Relaxed structures: amorphous Ge19Se43Te38

A learned potential made each cell by melting and quenching, and DFT then relaxed it at 0 K.

A cell of the glass, with its volume free (Ge19Se43Te38), relaxed in r2SCAN+rVV10:
100
Lattice="14.9619 0 0 0 14.9619 0 0 0 14.9619" pbc="T T T"
Te 3.35 2.475 0.305
Ge 12.133 1.813 0.707
Se 2.707 6.888 0.703
Ge 11.824 5.196 0.823
Se 11.81 12.902 0.754
Te 0.609 13.39 0.757
Se 10.323 3.374 0.852
Se 10.495 7.169 1.187
Te 13.806 8.289 1.392
Ge 4.169 13.368 1.38
Te 1.469 9.059 1.692
Se 4.316 11.015 1.725
Te 9.139 11.294 1.869
Se 13.722 4.462 2.05
Se 6.2 14.264 2.2
Te 4.909 3.74 2.306
Se 2.292 14.409 2.369
Se 9.273 0.179 2.643
Ge 3.568 5.968 2.673
Te 7.531 9.264 2.835
Ge 11.443 14.124 2.791
Se 12.834 1.067 2.856
Te 12.721 10.645 3.098
Te 0.295 11.725 3.169
Se 4.739 7.826 3.746
Te 1.976 2.995 4.071
Te 13.884 6.629 4.256
Te 4.258 11.385 4.331
Ge 5.62 13.578 4.418
Se 2.01 5.523 4.455
Te 11.169 7.491 4.641
Se 11.641 12.634 4.58
Ge 8.818 0.129 4.963
Te 0.189 0.015 5.182
Se 4.337 0.443 5.287
Te 8.679 9.313 5.305
Se 0.094 8.584 5.373
Se 7.662 2.124 5.555
Se 7.683 13.089 5.561
Se 11.328 3.998 5.723
Te 14.88 2.671 5.911
Ge 5.433 7.368 5.988
Se 6.839 5.457 6.143
Se 10.818 0.471 6.246
Te 2.432 14.278 6.62
Ge 9.734 2.563 6.68
Se 6.49 9.328 6.869
Te 10.874 6.151 7.026
Se 2.429 9.872 7.083
Te 13.451 9.183 7.328
Se 3.841 6.814 7.691
Se 4.532 2.981 7.956
Ge 5.505 5.135 8.086
Se 4.677 12.563 8.092
Se 0.185 12.646 8.33
Te 11.261 13.145 8.372
Ge 0.54 10.278 8.512
Te 4.336 10.102 8.799
Se 9.408 3.301 8.909
Te 1.17 5.397 8.883
Se 13.046 1.785 9.021
Se 9.569 9.754 8.958
Te 6.92 13.552 8.956
Ge 2.858 3.507 9.545
Se 1.617 1.487 9.651
Te 11.808 10.858 9.886
Se 6.843 5.576 9.999
Ge 10.927 1.849 10.1
Te 9.718 14.485 10.276
Te 14.13 13.065 10.636
Ge 14.642 2.353 10.719
Te 0.642 9.429 10.936
Te 14.807 4.891 11.219
Ge 8.822 9.502 11.191
Se 6.52 10.249 11.228
Se 6.184 13.694 11.381
Se 5.316 1.029 11.462
Se 3.758 7.482 11.616
Ge 5.185 5.621 11.723
Se 3.704 3.751 11.779
Te 9.816 7.211 11.906
Te 8.077 2.154 11.961
Te 1.292 11.911 12.05
Se 10.699 2.798 12.263
Te 10.013 11.341 12.627
Se 14.307 1.061 12.72
Ge 5.098 9.04 12.822
Te 1.802 0.066 13.321
Se 12.603 5.734 13.604
Se 3.619 10.534 13.73
Se 6.195 5.397 13.843
Ge 5.157 1.064 13.929
Ge 11.34 7.732 13.926
Se 4.343 13.724 13.98
Se 12.766 9.591 14.158
Te 11.145 14.877 14.167
Te 6.803 7.867 14.409
Te 7.801 11.32 14.425
Te 7.677 1.15 14.552
Te 14.298 2.983 14.808

A cell of the glass, with its volume free (Ge19Se43Te38), relaxed in r2SCAN+rVV10:
100
Lattice="14.8961 0 0 0 14.8961 0 0 0 14.8961" pbc="T T T"
Te 10.696 10.505 0.011
Te 8.128 7.098 0.107
Te 3.493 12.537 0.25
Te 12.609 7.234 0.362
Se 7.66 13.902 0.529
Ge 5.281 14.434 0.458
Te 14.801 0.341 0.647
Te 1.195 9.499 0.652
Te 11.255 13.124 0.674
Se 14.492 5.467 0.889
Te 12.338 1.515 1.032
Se 1.647 2.161 0.979
Te 6.1 8.684 1.233
Te 8.765 2.05 1.516
Te 13.499 9.306 1.871
Te 5.097 3.083 2.141
Te 4.519 6.58 2.06
Se 5.188 0.541 2.633
Se 9.685 4.158 2.606
Te 4.456 11.468 2.642
Te 0.936 6.45 2.763
Te 8.859 10.029 2.93
Se 0.145 12.091 3.105
Ge 1.497 2.196 3.376
Te 9.108 0.189 3.559
Te 7.495 5.057 3.815
Te 2.037 10.587 3.843
Se 14.167 2.86 3.856
Te 10.801 11.599 4.052
Se 12.731 14.64 4.116
Te 3.49 3.649 4.315
Se 1.95 0.167 4.552
Ge 14.631 5.042 4.615
Se 12.535 6.156 4.564
Ge 14.832 13.823 4.755
Te 6.747 10.086 4.865
Se 3.619 7.772 5.3
Se 7.624 0.996 5.484
Te 8.901 6.565 5.672
Te 12.267 9.874 5.675
Te 5.81 14.117 5.739
Se 10.539 2.723 5.845
Ge 11.054 5.114 6.053
Te 5.616 6.376 6.07
Ge 11.816 0.404 6.358
Te 7.609 12.137 6.432
Se 0.846 4.98 6.721
Se 0.511 8.986 6.729
Se 14.718 12.835 6.935
Se 13.703 1.738 7.273
Ge 2.815 8.821 7.321
Se 3.539 11.001 7.84
Se 2.358 0.683 7.938
Te 14.534 6.901 7.919
Se 9.068 9.528 7.905
Ge 11.362 10.147 8.078
Ge 0.087 14.889 8.115
Ge 10.331 3.076 8.255
Se 11.448 5.157 8.43
Se 8.019 2.987 8.755
Se 11.488 12.403 8.838
Se 5.618 10.432 8.925
Se 7.985 14.035 9.04
Te 6.759 6.331 9.225
Se 3.013 7.534 9.314
Se 12.33 8.564 9.581
Se 11.12 1.364 9.696
Se 5.21 1.122 9.902
Ge 5.195 8.298 9.974
Ge 8.773 1.132 10.068
Te 2.798 4.225 10.055
Se 0.192 10.795 10.075
Ge 9.485 12.503 10.117
Ge 2.933 0.551 10.209
Te 8.522 10.049 10.361
Se 14.258 14.686 10.364
Ge 0.588 12.845 11.179
Se 8.299 6.5 11.294
Se 2.906 13.332 11.256
Se 2.194 2.295 11.664
Te 1.241 5.743 11.728
Ge 5.983 0.407 12.02
Te 11.706 9.6 11.98
Se 6.177 12.921 12.02
Te 14.241 3.634 12.167
Te 12.465 5.77 12.196
Ge 14.202 10.301 12.245
Se 10.189 13.351 12.223
Se 8.056 1.505 12.318
Se 5.244 8.61 12.347
Te 10.317 4.032 12.801
Ge 6.622 6.748 12.935
Te 11.718 1.734 13.205
Se 0.698 8.605 13.239
Se 5.26 4.796 13.27
Se 14.6 12.394 13.332
Ge 8.13 12.813 13.354
Se 4.609 1.19 13.773
Se 8.29 10.48 13.754
Te 3.276 5.836 14.455

A cell of the glass, with its volume free (Ge19Se43Te38), relaxed in r2SCAN+rVV10:
100
Lattice="14.8995 0 0 0 14.8995 0 0 0 14.8995" pbc="T T T"
Se 7.685 13.123 0.116
Te 10.172 8.186 0.397
Te 1.099 2.078 0.473
Ge 8.415 0.295 1.033
Te 6.958 2.48 1.315
Se 2.868 12.193 1.581
Se 14.597 10.242 1.651
Te 12.388 3.371 1.802
Ge 2.076 9.957 1.762
Se 4.185 5.843 1.977
Te 4.428 1.769 2.066
Se 0.355 6.508 2.481
Se 9.802 14.81 2.911
Se 8.559 9.854 2.971
Te 13.789 0.108 3.115
Ge 14.078 8.481 3.139
Se 11.86 7.568 3.168
Se 6.162 13.263 3.246
Se 11.804 11.517 3.318
Ge 2.552 6.823 3.374
Te 10.22 4.172 3.544
Te 6.153 5.718 3.72
Se 3.004 9.118 3.822
Ge 10.723 9.527 3.974
Ge 5.159 0.369 4.124
Ge 8.056 14.158 4.378
Te 0.381 13.177 4.544
Te 13.815 2.391 4.719
Te 7.021 9.282 4.93
Se 2.351 5.095 5.001
Ge 13.457 11.399 5.023
Se 3.115 0.22 5.321
Se 6.998 1.176 5.375
Se 14.413 9.241 5.365
Te 11.254 2.773 5.699
Te 4.745 4.415 5.747
Te 8.245 4.46 6.01
Se 9.291 13.021 6.052
Se 10.572 9.392 6.341
Ge 8.586 10.751 6.393
Se 5.207 12.035 6.439
Se 12.371 6.605 6.733
Te 13.28 14.61 7.137
Te 14.361 5.095 7.238
Ge 3.705 13.706 7.182
Te 12.53 11.967 7.382
Se 4.834 8.221 7.529
Se 2.022 10.482 7.457
Se 1.344 6.801 7.554
Se 8.732 6.119 7.928
Se 2.357 3.149 8.088
Se 1.735 12.692 8.156
Ge 11.017 6.066 8.595
Ge 6.173 11.966 8.61
Se 8.041 10.52 8.684
Te 11.094 0.03 8.891
Te 5.35 5.909 8.869
Se 4.612 0.108 8.969
Ge 3.615 9.597 9.027
Te 1.051 1.031 9.081
Se 6.826 14.199 9.083
Se 14.074 9.542 9.34
Te 8.531 2.201 9.389
Se 12.029 4.086 9.496
Ge 0.734 7.755 9.645
Te 6.015 3.16 10.112
Te 2.783 4.42 10.299
Se 10.656 7.73 10.313
Se 4.685 11.284 10.299
Te 6.669 7.685 10.629
Se 14.293 13.912 10.645
Se 2.674 8.392 10.832
Se 11.251 11.633 10.807
Ge 12.89 8.23 10.919
Se 14.377 6.374 11.12
Te 12.323 0.833 11.24
Te 10.307 3.302 11.214
Te 9.009 12.725 11.268
Te 0.586 2.886 11.472
Te 2.78 0.746 12.238
Te 8.011 6.085 12.34
Ge 0.69 14.098 12.63
Te 6.426 2.544 12.926
Se 1.296 11.833 12.915
Ge 11.245 10.634 12.957
Se 13.146 9.232 13.091
Se 9.21 9.447 13.28
Se 4.472 14.105 13.579
Te 4.51 4.329 13.689
Ge 9.632 13.517 13.678
Te 4.783 9.95 13.839
Te 0.646 4.366 13.947
Te 11.972 6.417 14.131
Ge 3.335 12.111 14.119
Se 9.945 0.923 14.181
Te 14.05 0.372 14.413
Te 6.381 6.292 14.517
Te 2.561 8.54 14.537
Se 11.578 12.414 14.496
Se 10.945 4.131 14.684

A cell of the glass, with its volume free (Ge19Se43Te38), relaxed in r2SCAN+rVV10:
100
Lattice="14.9065 0 0 0 14.9065 0 0 0 14.9065" pbc="T T T"
Te 10.677 11.559 0.362
Ge 11.569 3.54 0.52
Se 7.26 4.111 0.639
Se 5.719 7.699 0.599
Se 13.415 2.035 0.735
Ge 7.739 6.459 0.683
Se 12.243 5.803 0.826
Te 14.634 11.612 0.842
Te 4.726 0.878 0.894
Te 8.5 10.284 1.445
Te 4.286 5.751 1.774
Te 1.944 7.216 1.994
Te 13.996 9.125 2.004
Te 9.721 2.684 2.118
Te 4.011 10.948 2.169
Te 11.229 13.666 2.16
Te 6.871 0.233 2.435
Te 10.345 8.449 2.454
Se 3.53 2.823 2.624
Te 14.007 13.441 2.725
Se 8.753 6.524 2.847
Te 2.992 13.23 3.299
Te 11.758 1.681 3.739
Se 14.735 4.069 3.654
Se 8.943 12.528 4.113
Ge 5.311 13.97 4.2
Se 6.939 3.775 4.625
Se 1.7 7.457 4.615
Ge 4.761 2.779 4.652
Se 12.581 6.622 4.719
Se 13.261 10.504 4.707
Te 1.072 2.157 4.766
Se 5.945 7.52 4.885
Ge 14.836 5.957 5.145
Te 6.652 11.913 5.174
Te 1.058 10.548 5.571
Se 3.845 10.557 5.567
Se 4.569 0.702 5.825
Se 3.683 4.384 6.046
Ge 5.837 5.418 5.958
Ge 12.514 8.645 5.984
Te 10.523 2.373 6.095
Ge 9.907 13.451 6.1
Te 12.548 13.539 6.11
Se 8.696 0.63 6.399
Se 10.168 8.84 6.419
Ge 4.86 8.734 6.606
Te 1.258 13.129 6.59
Te 14.872 1.915 7.28
Te 0.199 5.623 7.725
Se 3.253 7.461 7.815
Te 12.331 0.502 8.131
Se 6.776 5.628 8.149
Se 13.664 8.542 8.089
Se 6.629 9.341 8.099
Se 9.218 12.274 8.052
Te 5.6 13.317 8.093
Ge 10.448 10.27 8.284
Te 12.783 4.341 8.603
Se 12.735 10.655 8.769
Se 6.223 1.963 9.005
Ge 4.684 6.127 9.179
Te 0.405 12.9 9.186
Ge 5.521 11.034 9.34
Se 3.354 4.2 9.588
Te 11.059 6.214 9.661
Se 3.282 10.318 9.799
Te 4.608 0.202 9.984
Se 10.018 2.147 10.103
Se 9.287 9.342 10.206
Se 12.237 13.858 10.288
Ge 7.709 2.428 10.774
Te 2.594 12.563 10.807
Se 8.235 14.005 10.79
Te 0.814 2.103 10.925
Ge 10.367 0.061 11.206
Se 4.743 7.04 11.395
Se 7.494 4.71 11.494
Se 6.227 10.824 11.62
Ge 3.349 5.133 11.761
Te 12.391 7.23 11.847
Se 13.413 2.744 11.909
Se 10.135 10.669 11.953
Ge 8.181 12.055 12.14
Te 0.901 5.513 12.484
Se 7.22 1.419 12.879
Te 1.938 1.02 13.201
Ge 6.477 3.628 13.335
Se 10.603 3.722 13.261
Te 14.854 13.997 13.305
Ge 13.071 0.981 13.518
Se 4.096 3.672 13.475
Se 10.814 0.182 13.552
Te 1.695 7.951 13.629
Ge 11.011 6.038 13.697
Te 5.323 13.626 13.729
Se 9.011 7.331 13.786
Se 14.269 8.756 14.262
Te 3.608 11.528 14.433
Se 7.708 12.848 14.39

A cell of the glass, with its volume free (Ge19Se43Te38), relaxed in r2SCAN+rVV10:
100
Lattice="14.9938 0 0 0 14.9938 0 0 0 14.9938" pbc="T T T"
Se 14.658 8.4 0.073
Se 11.601 10.027 0.156
Ge 3.97 14.719 0.232
Ge 1.215 6.592 0.27
Ge 13.407 14.385 0.402
Se 1.221 12.147 0.572
Se 11.122 14.177 1.055
Se 7.839 9.593 1.267
Te 3.11 9.29 1.379
Te 7.434 1.877 1.548
Se 11.396 2.727 1.697
Se 14.733 13.267 2.056
Te 1.864 1.901 2.209
Te 8.302 7.23 2.156
Se 6.031 6.173 2.264
Se 3.33 14.736 2.548
Te 1.473 5.583 2.66
Ge 9.509 2.38 3.064
Te 5.502 12.093 3.056
Te 12.978 3.786 3.409
Ge 2.853 7.654 3.408
Se 10.464 11.536 3.454
Te 14.592 1.654 3.998
Se 7.214 13.639 4.126
Te 1.939 11.141 4.211
Se 9.051 4.263 4.477
Te 5.357 2.842 4.56
Te 5.108 6.995 4.574
Se 11.269 7.979 4.612
Se 9.761 0.755 4.847
Se 1.324 8.752 4.88
Ge 8.68 11.923 4.974
Se 7.494 9.871 5.258
Te 4.409 11.199 5.457
Ge 11.678 11.516 5.472
Se 12.848 9.41 5.592
Te 1.863 14.643 5.578
Te 13.435 13.408 5.678
Te 3.041 2.253 5.865
Ge 8.798 2.545 6.109
Te 14.099 5.843 6.251
Se 8.167 6.598 6.748
Ge 10.524 7.133 6.735
Se 6.553 2.403 6.78
Se 9.916 12.319 6.947
Te 2.801 5.658 6.954
Te 0.153 1.16 7.284
Se 11.85 5.229 7.301
Te 12.018 1.597 7.444
Ge 8.16 8.926 7.372
Te 3.616 8.224 7.507
Se 0.213 10.659 7.698
Te 4.6 14.015 8.036
Ge 13.919 12.638 8.143
Te 7.341 14.123 8.122
Se 9.73 2.663 8.237
Se 10.385 8.981 8.214
Se 0.644 5.359 8.298
Te 3.601 1.425 8.991
Se 6.799 9.752 9.127
Se 0.401 14.292 9.103
Te 13.947 9.023 9.206
Ge 5.371 7.873 9.429
Te 13.426 2.777 9.486
Se 6.368 5.725 9.697
Te 12.134 11.941 9.948
Te 8.193 12.823 10.431
Se 2.414 11.941 10.534
Te 10.629 14.228 10.545
Te 1.062 8.194 10.756
Te 4.992 12.376 11.149
Te 13.469 0.684 11.31
Se 6.434 2.391 11.26
Te 9.687 4.54 11.399
Se 2.833 0.908 11.469
Se 12.545 7.13 11.727
Se 4.514 8.134 11.657
Se 3.236 4.598 11.846
Ge 5.23 5.867 11.783
Ge 4.298 2.517 12.329
Te 1.367 10.466 12.291
Se 8.841 8.288 12.636
Ge 10.473 6.585 12.806
Ge 7.731 3.61 12.869
Te 12.235 2.306 13.203
Se 13.256 13.012 13.426
Se 9.076 12.031 13.611
Te 5.344 11.367 13.659
Se 0.099 5.029 13.847
Se 6.445 5.371 13.802
Te 1.986 13.808 13.813
Ge 13.421 6.728 13.899
Se 8.803 2.085 14.379
Ge 9.348 9.786 14.418
Ge 11.252 12.327 14.541
Se 3.394 7.337 14.707
Te 14.349 1.763 14.916
Te 4.431 2.299 14.917
Se 6.028 13.516 14.914
Se 11.351 6.226 14.99

A cell of the glass, with its volume free (Ge19Se43Te38), relaxed in r2SCAN+rVV10:
100
Lattice="14.915 0 0 0 14.915 0 0 0 14.915" pbc="T T T"
Ge 9.549 1.607 0.144
Se 4.877 9.312 0.063
Ge 11.891 7.556 0.348
Se 11.802 2.213 0.44
Ge 8.526 12.96 0.403
Te 5.484 6.832 0.474
Te 5.154 3.017 0.555
Te 1.118 3.231 0.608
Te 8.58 9.387 1.061
Te 14.23 14.015 1.06
Ge 4.835 13.84 1.299
Se 1.116 7.812 1.543
Se 12.724 5.665 1.597
Se 3.061 12.301 1.73
Se 10.45 12.822 1.831
Se 12.381 9.271 1.98
Se 6.844 12.816 2.087
Ge 12.993 1.105 2.19
Se 8.502 1.356 2.28
Te 4.236 1.238 2.428
Te 2.15 5.692 2.455
Ge 13.882 7.513 2.57
Te 9.502 5.28 2.671
Se 14.376 2.845 2.868
Te 7.081 4.035 3.309
Ge 9.882 14.564 3.322
Se 4.787 9.107 3.403
Ge 3.529 11.123 3.72
Se 8.934 8.08 3.936
Se 5.715 6.054 4.117
Se 11.992 0.26 4.199
Te 0.94 14.521 4.201
Te 10.603 3.281 4.258
Se 1.392 10.283 4.312
Se 8.457 10.415 4.551
Ge 1.011 5.824 4.871
Se 14.156 7.413 4.903
Ge 6.172 10.045 5.089
Se 8.521 13.833 5.139
Te 12.648 11.515 5.202
Ge 0.294 12.213 5.188
Se 4.96 12.066 5.421
Ge 7.44 6.952 5.504
Se 0.674 3.551 5.617
Se 12.141 4.501 5.827
Te 4.735 3.238 6.058
Se 2.71 6.743 6.247
Te 4.668 0.526 6.407
Se 11.219 8.025 6.528
Te 1.87 0.446 6.702
Te 8.192 0.928 6.744
Se 8.302 5.248 6.922
Se 6.369 8.521 6.92
Ge 10.616 5.812 7.115
Te 11.703 13.138 7.398
Ge 0.543 12.213 7.61
Se 0.734 3.853 8.003
Se 14.065 14.154 8.013
Te 9.111 11.253 8.071
Ge 1.932 5.898 8.304
Te 3.255 9.723 8.331
Se 14.203 10.3 8.259
Ge 4.502 3.536 8.635
Te 10.691 9.031 8.786
Te 2.765 12.362 8.908
Te 8.311 14.222 8.937
Se 11.538 5.388 9.278
Te 11.951 1.626 9.387
Se 6.745 3.176 9.403
Se 0.181 7.022 9.389
Se 4 5.717 9.468
Ge 1.005 9.265 9.522
Te 2.79 1.864 9.755
Te 11.086 13.887 10.45
Se 4.691 0.281 10.504
Se 9.83 2.219 10.657
Te 9.294 11.479 10.827
Te 9.885 6.248 11.031
Te 13.727 12.928 11.185
Te 6.256 1.931 11.581
Se 4.912 11.313 11.641
Se 6.557 7.859 11.723
Se 1.071 9.861 11.827
Te 13.666 1.406 11.947
Ge 10.491 3.943 12.195
Te 2.564 7.783 12.273
Te 11.774 9.458 12.265
Te 13.104 4.068 12.484
Ge 4.769 9.152 12.599
Te 5.199 5.867 12.809
Te 3.142 12.532 12.99
Te 3.201 3.209 13.442
Se 13.333 7.782 13.408
Te 12.584 11.822 13.439
Se 8.736 14.714 13.727
Se 8.802 3.595 13.922
Se 8.393 11.055 13.941
Se 4.687 14.342 13.889
Te 0.694 0.727 14.178
Se 9.538 7.43 14.751
